Relaxed point defects in InBi3S6 (P21/m)

Each is one defect in a periodic cell, named by the atoms that it adds and removes. Nearby atoms may have rearranged, and its site needn't be the most stable one. Unless it was free, the lattice is the bulk crystal's, which may come from another functional.

Bi in place of one S atom (Bi19In6S35, charge -2, atomic moments summing to 0.6 μB), relaxed in r2SCAN+rVV10:
60
Lattice="0.2753 0 -10.3974 0 -11.7819 0 -12.0035 0 0.17" pbc="T T T"
S -10.282 -4.88 -10.025
Bi -3.783 -4.907 -9.963
S -10.257 -8.787 -9.91
Bi -3.777 -8.833 -9.944
S -10.267 -0.962 -9.905
Bi -3.772 -0.967 -9.94
S -6.298 -8.832 -8.978
S -6.275 -4.918 -9.003
S -6.29 -0.997 -8.982
In -11.512 -10.779 -8.554
In -11.447 -6.85 -8.583
In -11.439 -2.93 -8.593
S -3.309 -10.804 -8.162
S -3.288 -6.87 -8.176
S -3.287 -2.958 -8.179
S -9.204 -10.819 -7.222
S -9.273 -6.792 -7.233
S -9.254 -3.047 -7.23
S -0.298 -4.915 -6.961
Bi -5.7 -10.793 -6.907
S -0.272 -8.804 -6.881
Bi -5.68 -6.853 -6.91
Bi -5.683 -2.957 -6.91
S -0.271 -1.052 -6.875
S -4.408 -8.791 -5.638
S -4.379 -4.89 -5.605
S -4.412 -0.98 -5.643
Bi -9.89 -8.831 -5.533
Bi -9.905 -0.986 -5.523
Bi -10.016 -4.895 -5.428
Bi -1.79 -10.771 -4.79
Bi -1.7 -6.876 -4.827
Bi -1.714 -2.942 -4.837
S -7.352 -10.851 -4.571
S -7.406 -6.942 -4.611
S -7.395 -2.991 -4.603
S -11.387 -3.024 -3.497
S -11.394 -6.761 -3.441
Bi -6.067 -8.85 -3.29
Bi -6.105 -4.94 -3.284
Bi -6.059 -1.029 -3.291
Bi -11.114 -10.793 -3.245
S -2.447 -8.766 -3.085
S -2.418 -4.88 -3.071
S -2.446 -1.017 -3.114
S -8.481 -4.936 -2.061
S -8.442 -8.858 -2.02
S -8.446 -1.015 -2.019
In -0.221 -4.905 -1.731
In -0.318 -8.82 -1.534
In -0.335 -0.974 -1.534
S -5.471 -2.987 -1.258
S -5.459 -10.824 -1.24
S -5.469 -6.886 -1.249
S -1.56 -10.801 -0.258
S -1.441 -2.952 -0.269
Bi -7.972 -10.846 -0.229
Bi -8.016 -6.909 -0.247
S -1.443 -6.857 -0.249
Bi -8.006 -2.997 -0.249

In in place of one S atom (Bi18In7S35, charge +4, atomic moments summing to 0.7 μB), loosely relaxed in r2SCAN+rVV10:
60
Lattice="0.2753 0 -10.3974 0 -11.7819 0 -12.0035 0 0.17" pbc="T T T"
S -10.301 -8.892 -9.966
S -10.285 -4.89 -10.038
S -10.304 -0.875 -9.976
Bi -3.837 -4.92 -9.949
Bi -3.764 -8.777 -9.771
Bi -3.767 -1.061 -9.784
S -6.284 -8.92 -9.032
S -6.288 -4.926 -8.987
S -6.284 -0.903 -9.048
In -11.383 -6.841 -8.68
In -11.373 -2.921 -8.7
In -11.541 -10.785 -8.475
S -3.199 -10.815 -8.121
S -3.304 -6.863 -8.103
S -3.315 -2.978 -8.109
S -9.339 -10.784 -7.136
S -9.402 -6.825 -7.094
S -9.406 -2.978 -7.108
Bi -5.644 -10.803 -6.89
Bi -5.744 -6.902 -6.898
Bi -5.762 -2.918 -6.909
S -0.315 -0.942 -6.869
S -0.32 -8.856 -6.841
S -0.397 -4.914 -6.673
S -4.423 -4.894 -5.684
S -4.379 -8.817 -5.56
S -4.394 -1.01 -5.588
Bi -9.98 -8.835 -5.368
Bi -9.986 -0.954 -5.387
Bi -10.052 -4.891 -5.33
Bi -1.556 -10.789 -5.08
Bi -1.719 -6.786 -4.938
Bi -1.738 -3.017 -4.921
S -7.392 -10.839 -4.643
S -7.4 -7.041 -4.553
S -7.386 -2.843 -4.546
S -11.355 -10.8 -3.438
S -11.456 -6.882 -3.359
S -11.462 -2.915 -3.369
Bi -6.111 -8.907 -3.306
Bi -6.09 -4.926 -3.25
Bi -6.098 -0.952 -3.314
S -2.306 -8.887 -3.161
S -2.336 -0.918 -3.161
S -2.417 -4.9 -3.146
S -8.456 -4.916 -2.08
S -8.425 -8.963 -1.96
S -8.408 -0.874 -1.951
In -3.579 -10.781 -1.915
In -0.2 -8.799 -1.7
In -0.211 -1.009 -1.712
In -0.354 -4.907 -1.626
S -5.433 -6.888 -1.287
S -5.428 -2.975 -1.294
S -1.408 -10.798 -0.345
Bi -7.93 -6.889 -0.306
Bi -7.918 -2.946 -0.304
S -1.439 -6.925 -0.233
S -1.435 -2.883 -0.244
Bi -8.403 -10.805 -0.011

In in place of one Bi atom (Bi17In7S36, charge -1, atomic moments summing to 0.6 μB), relaxed in r2SCAN+rVV10:
60
Lattice="0.2753 0 -10.3974 0 -11.7819 0 -12.0035 0 0.17" pbc="T T T"
S -10.285 -8.824 -9.984
Bi -3.775 -8.838 -9.96
S -10.284 -4.898 -9.972
Bi -3.778 -4.907 -9.962
S -10.278 -0.956 -9.983
Bi -3.773 -0.973 -9.965
S -6.27 -8.843 -8.97
S -6.271 -4.91 -8.991
S -6.27 -0.975 -8.972
In -11.482 -10.79 -8.599
In -11.49 -6.876 -8.584
In -11.482 -2.918 -8.59
S -3.245 -10.803 -8.195
S -3.274 -6.872 -8.194
S -3.267 -2.952 -8.197
S -9.364 -10.782 -7.151
S -9.35 -6.868 -7.151
S -9.357 -2.928 -7.141
Bi -5.589 -10.793 -6.916
S -0.326 -8.804 -6.899
Bi -5.641 -6.869 -6.916
S -0.31 -4.899 -6.902
Bi -5.632 -2.933 -6.919
S -0.322 -0.975 -6.909
S -4.339 -8.775 -5.611
S -4.346 -4.879 -5.602
S -4.333 -0.98 -5.614
Bi -10.025 -8.805 -5.432
Bi -10.027 -4.884 -5.409
Bi -10.034 -0.96 -5.418
Bi -1.746 -6.923 -4.796
Bi -1.751 -2.915 -4.786
In -1.649 -10.819 -4.672
S -7.375 -10.852 -4.64
S -7.398 -6.928 -4.626
S -7.396 -2.994 -4.628
S -11.403 -6.867 -3.402
S -11.395 -2.942 -3.424
Bi -6.092 -8.863 -3.323
Bi -6.113 -4.935 -3.317
Bi -6.089 -1.004 -3.325
S -11.344 -10.81 -3.247
S -2.38 -8.814 -3.075
S -2.368 -4.909 -3.085
S -2.383 -1.018 -3.06
S -8.46 -8.846 -2.054
S -8.458 -1.007 -2.054
S -8.478 -4.925 -2.05
In -0.253 -8.878 -1.657
In -0.242 -0.936 -1.662
In -0.29 -4.917 -1.595
S -5.463 -10.82 -1.268
S -5.463 -6.893 -1.271
S -5.464 -2.964 -1.272
Bi -7.974 -10.825 -0.296
S -1.465 -10.805 -0.25
Bi -7.954 -6.897 -0.282
S -1.446 -6.884 -0.259
Bi -7.951 -2.968 -0.281
S -1.435 -2.938 -0.263
